Relaxed structures from a DFT study of the etch step (*N)2(*NH)Hf(NH2) + HF(g) + H2O(g) → (*N)2(*NH)HfF + H2O(g) + NH3(g) (HF replacing NH2, with H2O as the proton's relay; Hf in place of the reacting Si atom; the site also has a dative bond to *NH) on β-Si3N4(0001) with 6.0 NH2 and 6.0 NH per nm²

They can include metastable forms, forms that only their symmetry keeps from distorting, and reference structures, such as a clean host or a free molecule. Many lattices were held, and may come from another functional. Learned potentials proposed many of the starting structures, and made any amorphous part.

A slab (45 H, 1 Hf, 69 N and 44 Si atoms), relaxed in r2SCAN+rVV10 with the first 60 atoms held:
159
Lattice="13.1581 0 0 -6.5791 11.3953 0 0 0 22.5" pbc="T T F"
H 10.907 0.976 6
H 6.859 1.361 6
H 1.971 1.461 6
H 4.328 4.775 6
H 0.28 5.159 6
H 8.55 5.26 6
H -2.251 8.573 6
H 6.859 8.958 6
H 1.971 9.058 6
H 4.546 1.866 6.36
H -0.657 2.727 6.36
H 9.269 3.005 6.359
H -2.033 5.664 6.36
H 5.922 6.525 6.36
H 2.689 6.803 6.359
H 4.546 9.463 6.36
H -0.657 10.323 6.36
H -3.89 10.602 6.359
N 8.772 0 7.197
Si 10.487 0.212 7.197
Si 7.731 1.379 7.197
Si 1.52 2.207 7.197
N -0.203 2.392 7.197
N 4.609 2.426 7.197
N 8.752 2.779 7.197
N 2.193 3.798 7.197
Si 3.908 4.011 7.197
Si 1.152 5.177 7.197
Si 8.099 6.006 7.197
N -1.97 6.225 7.197
N 6.376 6.191 7.197
N 2.173 6.577 7.197
N -4.386 7.597 7.197
Si -2.672 7.809 7.197
Si 7.731 8.975 7.197
Si 1.52 9.804 7.197
N -0.203 9.989 7.197
N 4.609 10.023 7.197
N -4.406 10.375 7.197
N 4.386 0 8.649
N 10.985 1.02 8.649
N 1.97 1.372 8.649
N 6.783 1.406 8.649
Si 5.059 1.591 8.649
Si -1.152 2.42 8.649
Si 9.251 3.586 8.649
N -2.193 3.799 8.649
N 4.406 4.818 8.649
N 0.203 5.205 8.649
N 8.549 5.171 8.649
Si -1.52 5.389 8.649
Si 5.427 6.218 8.649
Si 2.672 7.384 8.649
N 4.386 7.597 8.649
N -2.173 8.617 8.649
N 1.97 8.969 8.649
N 6.782 9.003 8.649
Si 5.059 9.188 8.649
Si -1.152 10.017 8.649
Si -3.908 11.183 8.649
N 8.765 0.019 10.138
Si 10.492 0.214 10.107
Si 7.727 1.409 10.112
Si 1.507 2.202 10.1
N -0.22 2.4 10.102
N 4.612 2.414 10.098
N 8.753 2.808 10.105
Si 3.912 4.004 10.111
Si 1.159 5.189 10.117
Si 8.084 5.996 10.102
N -1.949 6.213 10.099
N 6.36 6.191 10.094
N 2.183 6.595 10.1
N 8.771 7.578 10.132
Si -2.667 7.791 10.097
Si 7.738 8.962 10.093
Si 1.517 9.817 10.095
N -0.206 9.981 10.085
N 4.612 10.018 10.091
N -4.352 10.31 10.056
N 2.196 3.801 10.153
N 1.994 1.28 11.422
Si 5.036 1.564 11.547
N -2.168 8.602 11.548
Si -1.139 9.984 11.54
Si -3.877 11.152 11.476
N 10.983 1.017 11.562
N 6.769 1.456 11.577
Si -1.138 2.412 11.589
Si 9.26 3.619 11.564
N 4.43 4.795 11.578
N 0.233 5.226 11.586
N 8.537 5.191 11.566
Si -1.489 5.39 11.566
Si 5.419 6.219 11.556
Si 2.671 7.421 11.553
N 4.393 7.611 11.642
N 1.963 8.996 11.552
N 6.807 9.06 11.559
Si 5.079 9.203 11.555
N -2.168 11.356 11.614
N -2.181 3.807 11.656
N 4.341 2.361 12.928
N -2.027 6.268 12.934
N 6.441 6.279 12.922
N 2.168 6.584 12.95
N -0.149 10.009 12.932
N 4.558 10.066 12.936
Si 10.472 0.244 13.025
Si 7.726 1.39 13.02
N -0.172 2.379 12.996
N 8.755 2.751 12.952
Si 8.133 6.07 13.007
Si -2.671 7.844 13.017
Si 7.728 9.043 13.028
Si 1.546 9.818 13.018
N -4.418 10.46 12.973
Si 3.918 4.054 13.065
Si 1.152 5.202 13.071
N 8.757 0.02 13.183
N -4.381 7.673 13.173
Hf 1.788 1.928 13.349
N 2.245 3.921 13.357
H 9.524 2.673 13.621
H -2.428 5.638 13.63
H 2.923 6.561 13.633
H 6.096 6.962 13.597
H 4.172 9.43 13.633
H -3.63 10.342 13.617
H -0.543 10.639 13.627
H -0.544 3.056 13.667
H 4.692 1.919 13.777
N 6.708 1.408 14.436
N 4.584 4.812 14.449
N 8.687 5.244 14.419
N -2.23 8.753 14.422
N 2.101 9.006 14.439
N 6.733 8.961 14.437
N 10.88 1.126 14.453
H 8.433 4.271 14.524
H 5.548 5.106 14.491
N 0.119 5.173 14.453
H 11.858 1.323 14.623
H -0.559 5.911 14.571
H 1.776 8.062 14.595
H -1.244 8.905 14.587
H 6.093 9.729 14.589
H 6.379 2.322 14.728
H 7.128 0.949 15.235
H 10.416 0.796 15.29
N 2.023 1.175 15.274
H 4.17 4.598 15.344
H 0.585 4.94 15.32
H 8.605 5.754 15.288
H -2.699 8.45 15.266
H 7.243 8.744 15.284
H 2.068 9.56 15.284
H 2.076 0.204 15.553
H 2.089 1.743 16.111

A slab (45 H, 1 Hf, 69 N and 44 Si atoms), relaxed in r2SCAN+rVV10 with the first 60 atoms held:
159
Lattice="13.1581 0 0 -6.5791 11.3953 0 0 0 25" pbc="T T F"
H 10.907 0.976 6
H 6.859 1.361 6
H 1.971 1.461 6
H 4.328 4.775 6
H 0.28 5.159 6
H 8.55 5.26 6
H -2.251 8.573 6
H 6.859 8.958 6
H 1.971 9.058 6
H 4.546 1.866 6.36
H -0.657 2.727 6.36
H 9.269 3.005 6.359
H -2.033 5.664 6.36
H 5.922 6.525 6.36
H 2.689 6.803 6.359
H 4.546 9.463 6.36
H -0.657 10.323 6.36
H -3.89 10.602 6.359
N 8.772 0 7.197
Si 10.487 0.212 7.197
Si 7.731 1.379 7.197
Si 1.52 2.207 7.197
N -0.203 2.392 7.197
N 4.609 2.426 7.197
N 8.752 2.779 7.197
N 2.193 3.798 7.197
Si 3.908 4.011 7.197
Si 1.152 5.177 7.197
Si 8.099 6.006 7.197
N -1.97 6.225 7.197
N 6.376 6.191 7.197
N 2.173 6.577 7.197
N -4.386 7.597 7.197
Si -2.672 7.809 7.197
Si 7.731 8.975 7.197
Si 1.52 9.804 7.197
N -0.203 9.989 7.197
N 4.609 10.023 7.197
N -4.406 10.375 7.197
N 4.386 0 8.649
N 10.985 1.02 8.649
N 1.97 1.372 8.649
N 6.783 1.406 8.649
Si 5.059 1.591 8.649
Si -1.152 2.42 8.649
Si 9.251 3.586 8.649
N -2.193 3.799 8.649
N 4.406 4.818 8.649
N 0.203 5.205 8.649
N 8.549 5.171 8.649
Si -1.52 5.389 8.649
Si 5.427 6.218 8.649
Si 2.672 7.384 8.649
N 4.386 7.597 8.649
N -2.173 8.617 8.649
N 1.97 8.969 8.649
N 6.782 9.003 8.649
Si 5.059 9.188 8.649
Si -1.152 10.017 8.649
Si -3.908 11.183 8.649
N 8.765 0.02 10.139
Si 10.492 0.215 10.108
Si 7.727 1.41 10.112
Si 1.507 2.202 10.1
N -0.22 2.4 10.102
N 4.611 2.413 10.099
N 8.753 2.808 10.105
Si 3.912 4.004 10.111
Si 1.159 5.189 10.116
Si 8.083 5.996 10.102
N -1.95 6.213 10.099
N 6.359 6.19 10.094
N 2.183 6.595 10.099
N 8.771 7.578 10.134
Si -2.667 7.791 10.097
Si 7.739 8.962 10.093
Si 1.518 9.818 10.095
N -0.205 9.981 10.085
N 4.613 10.019 10.091
N -4.352 10.309 10.056
N 2.196 3.801 10.153
N 1.994 1.28 11.421
Si 5.036 1.563 11.547
N -2.168 8.602 11.549
Si -1.139 9.983 11.54
Si -3.877 11.151 11.475
N 10.983 1.016 11.563
N 6.769 1.456 11.578
Si -1.137 2.411 11.59
Si 9.26 3.619 11.564
N 4.43 4.795 11.578
N 0.233 5.226 11.586
N 8.536 5.191 11.567
Si -1.489 5.391 11.566
Si 5.419 6.219 11.556
Si 2.671 7.421 11.552
N 4.393 7.611 11.64
N 1.963 8.996 11.552
N 6.807 9.061 11.559
Si 5.08 9.203 11.554
N -2.168 11.355 11.614
N -2.181 3.807 11.656
N 4.338 2.359 12.928
N -2.028 6.268 12.934
N 6.441 6.28 12.922
N 2.169 6.584 12.948
N -0.149 10.007 12.932
N 4.557 10.065 12.935
Si 10.472 0.243 13.026
Si 7.726 1.39 13.021
N -0.17 2.379 12.996
N 8.755 2.75 12.952
Si 8.133 6.071 13.008
Si -2.672 7.844 13.017
Si 7.728 9.044 13.029
Si 1.547 9.818 13.018
N -4.418 10.461 12.973
Si 3.919 4.054 13.065
Si 1.153 5.202 13.07
N 8.757 0.019 13.186
N -4.381 7.674 13.175
Hf 1.792 1.929 13.348
N 2.246 3.923 13.358
H 9.525 2.671 13.621
H -2.43 5.637 13.629
H 2.923 6.561 13.632
H 6.095 6.962 13.597
H 4.173 9.429 13.633
H -3.63 10.343 13.616
H -0.545 10.634 13.629
H -0.542 3.056 13.667
H 4.701 1.924 13.775
N 6.707 1.41 14.436
N 4.588 4.807 14.449
N 8.687 5.245 14.421
N -2.23 8.753 14.423
N 2.101 9.005 14.439
N 6.733 8.963 14.438
N 10.882 1.124 14.453
H 8.436 4.271 14.525
H 5.553 5.1 14.489
N 0.119 5.174 14.452
H 11.86 1.324 14.62
H -0.561 5.912 14.567
H 1.776 8.061 14.598
H -1.244 8.9 14.59
H 6.093 9.732 14.589
H 6.391 2.326 14.737
H 7.114 0.935 15.232
H 10.42 0.797 15.291
N 2.028 1.175 15.272
H 4.177 4.59 15.344
H 0.584 4.944 15.319
H 8.606 5.754 15.29
H -2.701 8.45 15.266
H 7.243 8.746 15.285
H 2.076 9.56 15.284
H 2.076 0.202 15.547
H 2.097 1.737 16.112

A slab (1 F, 48 H, 1 Hf, 69 N, 1 O and 44 Si atoms), relaxed in r2SCAN+rVV10 with the first 60 atoms held:
164
Lattice="13.1581 0 0 -6.5791 11.3953 0 0 0 25" pbc="T T F"
H 10.907 0.976 6
H 6.859 1.361 6
H 1.971 1.461 6
H 4.328 4.775 6
H 0.28 5.159 6
H 8.55 5.26 6
H -2.251 8.573 6
H 6.859 8.958 6
H 1.971 9.058 6
H 4.546 1.866 6.36
H -0.657 2.727 6.36
H 9.269 3.005 6.359
H -2.033 5.664 6.36
H 5.922 6.525 6.36
H 2.689 6.803 6.359
H 4.546 9.463 6.36
H -0.657 10.323 6.36
H -3.89 10.602 6.359
N 8.772 0 7.197
Si 10.487 0.212 7.197
Si 7.731 1.379 7.197
Si 1.52 2.207 7.197
N -0.203 2.392 7.197
N 4.609 2.426 7.197
N 8.752 2.779 7.197
N 2.193 3.798 7.197
Si 3.908 4.011 7.197
Si 1.152 5.177 7.197
Si 8.099 6.006 7.197
N -1.97 6.225 7.197
N 6.376 6.191 7.197
N 2.173 6.577 7.197
N -4.386 7.597 7.197
Si -2.672 7.809 7.197
Si 7.731 8.975 7.197
Si 1.52 9.804 7.197
N -0.203 9.989 7.197
N 4.609 10.023 7.197
N -4.406 10.375 7.197
N 4.386 0 8.649
N 10.985 1.02 8.649
N 1.97 1.372 8.649
N 6.783 1.406 8.649
Si 5.059 1.591 8.649
Si -1.152 2.42 8.649
Si 9.251 3.586 8.649
N -2.193 3.799 8.649
N 4.406 4.818 8.649
N 0.203 5.205 8.649
N 8.549 5.171 8.649
Si -1.52 5.389 8.649
Si 5.427 6.218 8.649
Si 2.672 7.384 8.649
N 4.386 7.597 8.649
N -2.173 8.617 8.649
N 1.97 8.969 8.649
N 6.782 9.003 8.649
Si 5.059 9.188 8.649
Si -1.152 10.017 8.649
Si -3.908 11.183 8.649
N 8.764 0.021 10.141
Si 10.491 0.214 10.108
Si 7.725 1.412 10.115
Si 1.509 2.211 10.091
N -0.219 2.397 10.105
N 4.608 2.411 10.1
N 8.754 2.81 10.108
N 2.196 3.805 10.142
Si 3.913 4.003 10.109
Si 1.159 5.192 10.114
Si 8.089 5.999 10.101
N -1.951 6.211 10.098
N 6.363 6.193 10.091
N 2.183 6.597 10.101
N 8.771 7.581 10.128
Si -2.666 7.792 10.102
Si 7.736 8.961 10.094
Si 1.516 9.818 10.095
N -0.206 9.98 10.086
N 4.613 10.018 10.093
N -4.361 10.315 10.058
N 2.014 1.296 11.414
Si 5.031 1.557 11.549
Si 5.421 6.218 11.546
Si -1.143 9.971 11.542
Si -3.876 11.151 11.473
N 10.988 1.013 11.566
N 6.765 1.458 11.58
Si -1.138 2.409 11.592
Si 9.259 3.623 11.569
N 4.432 4.795 11.572
N 0.233 5.221 11.581
N 8.544 5.198 11.565
Si -1.49 5.393 11.567
Si 2.672 7.421 11.554
N 4.395 7.61 11.645
N -2.174 8.596 11.554
N 1.969 8.998 11.551
N 6.807 9.063 11.562
Si 5.08 9.204 11.557
N -2.17 11.348 11.613
N -2.178 3.805 11.664
N 4.328 2.339 12.942
N -2.016 6.274 12.931
N 6.452 6.267 12.904
N -0.144 10.007 12.924
N 4.549 10.062 12.942
Si 10.466 0.246 13.028
Si 7.722 1.393 13.025
N -0.162 2.362 13.007
N 8.744 2.758 12.954
Si 8.149 6.078 13.011
N 2.17 6.584 12.951
Si 7.734 9.044 13.035
Si 1.545 9.82 13.016
N -4.449 10.488 12.973
Si 3.931 4.05 13.061
Si 1.155 5.202 13.062
Si -2.66 7.849 13.052
N 8.754 0.022 13.182
N -4.378 7.682 13.158
Hf 1.798 1.931 13.321
N 2.25 3.914 13.311
H 9.504 2.692 13.635
H -2.374 5.646 13.649
H 2.916 6.56 13.644
H 4.108 9.429 13.612
H -0.499 3.084 13.653
H 6.006 6.78 13.655
H -3.695 10.412 13.66
H -0.567 10.574 13.652
H 4.777 1.955 13.775
N 6.713 1.412 14.45
H 5.622 4.947 14.414
N 0.129 5.146 14.448
N 8.674 5.274 14.433
N 2.106 9.009 14.437
N 10.865 1.133 14.452
N 4.624 4.778 14.452
N -2.197 8.653 14.472
N 6.852 9.111 14.52
H 6.039 9.716 14.519
H 11.835 1.361 14.621
H 8.438 4.309 14.604
H -0.536 5.894 14.592
H 1.774 8.067 14.595
H -1.233 8.863 14.671
H 6.434 2.325 14.796
H 6.645 8.248 15.005
H 7.119 0.896 15.221
F 2.121 1.257 15.171
H -2.846 8.995 15.178
H 10.407 0.806 15.293
H 4.397 4.264 15.305
H 0.613 4.914 15.305
H 8.805 5.816 15.274
H 2.058 9.562 15.283
H -4.974 9.751 15.743
H -4.181 11.013 16.028
O -4.181 10.065 16.229
H 3.392 2.169 16.408
H 4.908 1.702 16.712
N 4.3 2.516 16.714
H 4.201 2.789 17.687

A slab (1 F, 48 H, 1 Hf, 69 N, 1 O and 44 Si atoms), relaxed in r2SCAN+rVV10 with the first 60 atoms held:
164
Lattice="13.1581 0 0 -6.5791 11.3953 0 0 0 25" pbc="T T F"
H 10.907 0.976 6
H 6.859 1.361 6
H 1.971 1.461 6
H 4.328 4.775 6
H 0.28 5.159 6
H 8.55 5.26 6
H -2.251 8.573 6
H 6.859 8.958 6
H 1.971 9.058 6
H 4.546 1.866 6.36
H -0.657 2.727 6.36
H 9.269 3.005 6.359
H -2.033 5.664 6.36
H 5.922 6.525 6.36
H 2.689 6.803 6.359
H 4.546 9.463 6.36
H -0.657 10.323 6.36
H -3.89 10.602 6.359
N 8.772 0 7.197
Si 10.487 0.212 7.197
Si 7.731 1.379 7.197
Si 1.52 2.207 7.197
N -0.203 2.392 7.197
N 4.609 2.426 7.197
N 8.752 2.779 7.197
N 2.193 3.798 7.197
Si 3.908 4.011 7.197
Si 1.152 5.177 7.197
Si 8.099 6.006 7.197
N -1.97 6.225 7.197
N 6.376 6.191 7.197
N 2.173 6.577 7.197
N -4.386 7.597 7.197
Si -2.672 7.809 7.197
Si 7.731 8.975 7.197
Si 1.52 9.804 7.197
N -0.203 9.989 7.197
N 4.609 10.023 7.197
N -4.406 10.375 7.197
N 4.386 0 8.649
N 10.985 1.02 8.649
N 1.97 1.372 8.649
N 6.783 1.406 8.649
Si 5.059 1.591 8.649
Si -1.152 2.42 8.649
Si 9.251 3.586 8.649
N -2.193 3.799 8.649
N 4.406 4.818 8.649
N 0.203 5.205 8.649
N 8.549 5.171 8.649
Si -1.52 5.389 8.649
Si 5.427 6.218 8.649
Si 2.672 7.384 8.649
N 4.386 7.597 8.649
N -2.173 8.617 8.649
N 1.97 8.969 8.649
N 6.782 9.003 8.649
Si 5.059 9.188 8.649
Si -1.152 10.017 8.649
Si -3.908 11.183 8.649
N 8.765 0.022 10.141
Si 10.491 0.215 10.108
Si 7.725 1.411 10.114
Si 1.51 2.209 10.093
N -0.219 2.396 10.107
N 4.608 2.411 10.096
N 8.754 2.809 10.106
N 2.198 3.804 10.145
Si 3.915 4.005 10.112
Si 1.159 5.191 10.115
Si 8.083 5.996 10.103
N -1.952 6.21 10.098
N 6.36 6.194 10.093
N 2.183 6.597 10.103
N 8.769 7.579 10.134
Si -2.668 7.789 10.097
Si 7.735 8.961 10.094
Si 1.519 9.818 10.097
N -0.204 9.979 10.084
N 4.611 10.019 10.092
N -4.359 10.313 10.056
N 2.014 1.291 11.414
Si 5.029 1.556 11.541
N -2.172 8.6 11.547
Si -1.139 9.977 11.538
Si -3.875 11.149 11.473
N 10.986 1.012 11.567
N 6.763 1.455 11.578
Si -1.135 2.405 11.597
Si 9.261 3.619 11.567
N 4.441 4.79 11.577
N 0.233 5.222 11.579
N 8.538 5.192 11.567
Si -1.488 5.389 11.567
Si 5.419 6.219 11.557
Si 2.667 7.422 11.558
N 4.39 7.611 11.645
N 1.964 9 11.555
N 6.803 9.064 11.56
Si 5.075 9.204 11.556
N -2.168 11.347 11.607
N -2.177 3.802 11.665
N 4.324 2.337 12.928
N 8.749 2.75 12.95
N -2.034 6.269 12.93
N 6.443 6.293 12.921
N -0.154 9.998 12.933
N 4.55 10.066 12.939
Si 10.46 0.243 13.029
Si 7.718 1.392 13.024
N -0.158 2.356 13.013
Si 8.135 6.074 13.008
N 2.147 6.594 12.954
Si -2.672 7.845 13.017
Si 7.725 9.046 13.029
Si 1.541 9.813 13.026
N -4.429 10.469 12.972
Si 3.937 4.046 13.073
Si 1.148 5.203 13.07
N 8.746 0.018 13.187
N -4.382 7.68 13.175
Hf 1.813 1.945 13.323
N 2.254 3.923 13.313
H 9.513 2.675 13.625
H -0.47 3.108 13.642
H -2.427 5.639 13.63
H 6.109 6.994 13.584
H 4.149 9.426 13.626
H -3.647 10.356 13.624
H -0.565 10.596 13.643
H 2.854 6.628 13.685
H 4.802 1.97 13.752
N 10.857 1.136 14.449
N 6.697 1.44 14.44
N 0.097 5.115 14.424
H 5.548 5.142 14.406
N 8.688 5.247 14.42
N -2.23 8.751 14.427
N 6.729 8.963 14.434
H 8.416 4.278 14.521
N 4.678 4.634 14.487
N 2.097 9.016 14.452
H 11.813 1.417 14.608
H -0.583 5.848 14.557
H -1.241 8.857 14.609
H 6.047 9.696 14.58
H 1.771 8.086 14.671
H 6.433 2.368 14.761
H 7.072 0.925 15.227
H 4.088 4.966 15.244
H 10.384 0.855 15.296
H 0.521 4.823 15.295
H 8.581 5.754 15.288
H -2.712 8.436 15.261
H 7.208 8.718 15.29
H 2.15 9.594 15.28
N 2.187 1.313 15.366
H 3.163 1.196 15.634
H 1.728 0.455 15.664
H 1.747 2.548 16.243
F 2.712 5.507 16.496
H 2.248 4.643 16.621
O 1.457 3.412 16.768
H 1.346 3.16 17.689

A slab (1 F, 48 H, 1 Hf, 69 N, 1 O and 44 Si atoms), relaxed in r2SCAN+rVV10 with the first 60 atoms held:
164
Lattice="13.1581 0 0 -6.5791 11.3953 0 0 0 25" pbc="T T F"
H 10.907 0.976 6
H 6.859 1.361 6
H 1.971 1.461 6
H 4.328 4.775 6
H 0.28 5.159 6
H 8.55 5.26 6
H -2.251 8.573 6
H 6.859 8.958 6
H 1.971 9.058 6
H 4.546 1.866 6.36
H -0.657 2.727 6.36
H 9.269 3.005 6.359
H -2.033 5.664 6.36
H 5.922 6.525 6.36
H 2.689 6.803 6.359
H 4.546 9.463 6.36
H -0.657 10.323 6.36
H -3.89 10.602 6.359
N 8.772 0 7.197
Si 10.487 0.212 7.197
Si 7.731 1.379 7.197
Si 1.52 2.207 7.197
N -0.203 2.392 7.197
N 4.609 2.426 7.197
N 8.752 2.779 7.197
N 2.193 3.798 7.197
Si 3.908 4.011 7.197
Si 1.152 5.177 7.197
Si 8.099 6.006 7.197
N -1.97 6.225 7.197
N 6.376 6.191 7.197
N 2.173 6.577 7.197
N -4.386 7.597 7.197
Si -2.672 7.809 7.197
Si 7.731 8.975 7.197
Si 1.52 9.804 7.197
N -0.203 9.989 7.197
N 4.609 10.023 7.197
N -4.406 10.375 7.197
N 4.386 0 8.649
N 10.985 1.02 8.649
N 1.97 1.372 8.649
N 6.783 1.406 8.649
Si 5.059 1.591 8.649
Si -1.152 2.42 8.649
Si 9.251 3.586 8.649
N -2.193 3.799 8.649
N 4.406 4.818 8.649
N 0.203 5.205 8.649
N 8.549 5.171 8.649
Si -1.52 5.389 8.649
Si 5.427 6.218 8.649
Si 2.672 7.384 8.649
N 4.386 7.597 8.649
N -2.173 8.617 8.649
N 1.97 8.969 8.649
N 6.782 9.003 8.649
Si 5.059 9.188 8.649
Si -1.152 10.017 8.649
Si -3.908 11.183 8.649
N 8.763 0.022 10.135
Si 10.489 0.216 10.107
Si 7.727 1.412 10.112
Si 1.508 2.21 10.094
N -0.22 2.396 10.11
N 4.608 2.413 10.095
N 8.754 2.81 10.107
N 2.197 3.804 10.147
Si 3.914 4.005 10.111
Si 1.157 5.19 10.121
Si 8.082 5.995 10.103
N -1.949 6.208 10.103
N 6.359 6.191 10.095
N 2.183 6.595 10.098
N 8.77 7.578 10.133
Si -2.667 7.787 10.096
Si 7.736 8.96 10.094
Si 1.518 9.819 10.094
N -0.205 9.979 10.084
N 4.612 10.021 10.09
N -4.359 10.314 10.056
N 2.01 1.292 11.419
Si 5.035 1.559 11.539
Si 2.672 7.424 11.546
N -2.173 8.601 11.547
N 1.966 9 11.548
Si -1.139 9.978 11.537
Si -3.874 11.151 11.47
N 10.974 1.015 11.564
N 6.765 1.453 11.574
Si -1.138 2.4 11.601
Si 9.26 3.618 11.57
N 4.435 4.791 11.58
N 0.237 5.22 11.592
N 8.534 5.191 11.57
Si -1.483 5.388 11.575
Si 5.416 6.22 11.558
N 4.394 7.615 11.638
N 6.804 9.064 11.558
Si 5.077 9.208 11.554
N -2.167 11.35 11.607
N -2.177 3.802 11.674
N 4.334 2.346 12.919
N -2.036 6.269 12.939
N 6.433 6.29 12.931
N 2.162 6.586 12.93
N -0.155 9.995 12.931
N 4.558 10.071 12.936
Si 10.459 0.242 13.03
Si 7.717 1.387 13.021
N -0.165 2.327 13.017
N 8.745 2.748 12.952
Si 8.128 6.073 13.01
Si -2.678 7.845 13.015
Si 7.72 9.052 13.03
Si 1.541 9.809 13.019
N -4.422 10.471 12.971
Si 3.919 4.04 13.066
Si 1.156 5.208 13.093
N 8.744 0.013 13.177
N -4.388 7.68 13.17
Hf 1.81 1.916 13.332
N 2.241 3.904 13.328
H 9.513 2.664 13.624
H -2.46 5.641 13.625
H 6.111 7.012 13.579
H -3.623 10.315 13.594
H -0.551 10.616 13.632
H -0.582 2.923 13.734
H 2.831 6.692 13.686
H 4.21 9.434 13.651
H 4.756 1.952 13.759
N 6.696 1.418 14.435
H 5.502 5.184 14.416
N 8.691 5.249 14.417
N -2.247 8.769 14.421
N 2.078 8.996 14.447
N 6.734 8.974 14.444
N 10.821 1.132 14.456
H 8.435 4.276 14.52
N 4.653 4.639 14.493
N 0.243 5.316 14.529
H -0.596 5.874 14.542
H -1.256 8.886 14.591
H 6.136 9.77 14.63
H 11.775 1.333 14.709
H 6.406 2.341 14.747
H 1.669 8.096 14.665
H 7.093 0.926 15.226
H 0.204 4.544 15.18
H 4.048 4.955 15.236
H 2.988 0.336 15.309
H 10.292 0.855 15.272
N 2.346 1.124 15.283
H 8.599 5.752 15.289
H -2.708 8.43 15.258
H 7.264 8.747 15.277
H 2.126 9.583 15.269
H 2.744 1.829 15.903
H 1.116 0.665 16.066
F -0.301 2.876 16.214
H -0.154 1.918 16.455
O 0.191 0.524 16.582
H 0.408 0.307 17.493

A slab (1 F, 48 H, 1 Hf, 69 N, 1 O and 44 Si atoms), relaxed in r2SCAN+rVV10 with the first 60 atoms held:
164
Lattice="13.1581 0 0 -6.5791 11.3953 0 0 0 25" pbc="T T F"
H 10.907 0.976 6
H 6.859 1.361 6
H 1.971 1.461 6
H 4.328 4.775 6
H 0.28 5.159 6
H 8.55 5.26 6
H -2.251 8.573 6
H 6.859 8.958 6
H 1.971 9.058 6
H 4.546 1.866 6.36
H -0.657 2.727 6.36
H 9.269 3.005 6.359
H -2.033 5.664 6.36
H 5.922 6.525 6.36
H 2.689 6.803 6.359
H 4.546 9.463 6.36
H -0.657 10.323 6.36
H -3.89 10.602 6.359
N 8.772 0 7.197
Si 10.487 0.212 7.197
Si 7.731 1.379 7.197
Si 1.52 2.207 7.197
N -0.203 2.392 7.197
N 4.609 2.426 7.197
N 8.752 2.779 7.197
N 2.193 3.798 7.197
Si 3.908 4.011 7.197
Si 1.152 5.177 7.197
Si 8.099 6.006 7.197
N -1.97 6.225 7.197
N 6.376 6.191 7.197
N 2.173 6.577 7.197
N -4.386 7.597 7.197
Si -2.672 7.809 7.197
Si 7.731 8.975 7.197
Si 1.52 9.804 7.197
N -0.203 9.989 7.197
N 4.609 10.023 7.197
N -4.406 10.375 7.197
N 4.386 0 8.649
N 10.985 1.02 8.649
N 1.97 1.372 8.649
N 6.783 1.406 8.649
Si 5.059 1.591 8.649
Si -1.152 2.42 8.649
Si 9.251 3.586 8.649
N -2.193 3.799 8.649
N 4.406 4.818 8.649
N 0.203 5.205 8.649
N 8.549 5.171 8.649
Si -1.52 5.389 8.649
Si 5.427 6.218 8.649
Si 2.672 7.384 8.649
N 4.386 7.597 8.649
N -2.173 8.617 8.649
N 1.97 8.969 8.649
N 6.782 9.003 8.649
Si 5.059 9.188 8.649
Si -1.152 10.017 8.649
Si -3.908 11.183 8.649
N 8.765 0.013 10.135
Si 10.49 0.212 10.105
Si 7.731 1.403 10.107
Si 1.511 2.199 10.119
N -0.218 2.395 10.094
N 4.615 2.416 10.094
N 8.751 2.807 10.105
N 2.194 3.799 10.142
Si 3.906 4.004 10.104
Si 1.157 5.184 10.117
Si 8.087 6.001 10.1
N -1.949 6.212 10.102
N 6.363 6.195 10.091
N 2.179 6.593 10.095
N 8.771 7.585 10.134
Si -2.665 7.791 10.098
Si 7.739 8.971 10.096
Si 1.515 9.813 10.096
N -0.209 9.981 10.089
N 4.614 10.017 10.091
N -4.363 10.331 10.069
N 1.995 1.319 11.477
Si 5.046 1.569 11.539
Si 5.412 6.218 11.542
N 1.967 8.991 11.55
Si -1.147 9.987 11.542
Si -3.894 11.181 11.492
N 10.974 1.016 11.558
N 6.778 1.435 11.572
Si -1.136 2.41 11.57
Si 9.258 3.618 11.563
N 4.411 4.812 11.558
N 0.234 5.214 11.586
N 8.538 5.193 11.566
Si -1.483 5.387 11.571
Si 2.664 7.407 11.551
N 4.389 7.609 11.646
N -2.174 8.604 11.551
N 6.803 9.057 11.561
Si 5.075 9.198 11.552
N -2.175 11.363 11.632
N -2.186 3.806 11.658
N -0.149 2.356 12.939
N 4.433 2.406 12.917
N -2.022 6.27 12.944
N 6.439 6.251 12.91
N 2.156 6.56 12.935
N -0.145 9.998 12.929
N 4.55 10.052 12.942
Si 10.485 0.244 13.026
Si 7.734 1.376 13.012
N 8.747 2.75 12.956
Si 3.919 4.058 13.042
Si 8.133 6.065 13.007
Si -2.672 7.845 13.02
Si 7.725 9.035 13.032
Si 1.549 9.809 13.015
N -4.443 10.465 12.985
Si 1.155 5.168 13.082
N 8.768 0.01 13.185
N -4.385 7.668 13.173
N 2.253 3.875 13.323
Hf 1.779 1.895 13.473
H 9.522 2.672 13.62
H -2.447 5.64 13.624
H 6.005 6.805 13.638
H 4.07 9.42 13.587
H -3.65 10.308 13.613
H 4.911 2.047 13.737
H -0.633 2.807 13.711
H 2.874 6.586 13.655
H -0.556 10.573 13.657
N 8.677 5.252 14.426
N -2.249 8.777 14.421
N 2.103 8.988 14.433
N 10.903 1.113 14.459
N 6.726 1.403 14.453
N 4.543 4.819 14.451
N 0.249 5.241 14.531
N 6.815 9.075 14.503
H 5.924 9.559 14.452
H 8.458 4.275 14.556
H 5.523 5.009 14.59
H -0.602 5.775 14.588
H 1.747 8.058 14.611
H -1.266 8.842 14.648
H 11.882 1.247 14.692
H 4.109 0.441 14.801
H 6.55 2.338 14.809
H 6.737 8.225 15.044
N 3.26 0.908 15.112
H 7.139 0.865 15.207
H 0.263 4.445 15.153
H -2.789 8.539 15.245
H 10.389 0.81 15.277
F 0.81 1.794 15.287
H 4.018 4.708 15.306
H 8.708 5.771 15.291
H 2.112 9.548 15.276
H 2.704 0.237 15.671
H 3.554 1.634 15.762
H -5.621 10.194 15.839
H 0.876 0.263 16.293
O -5.293 10.809 16.533
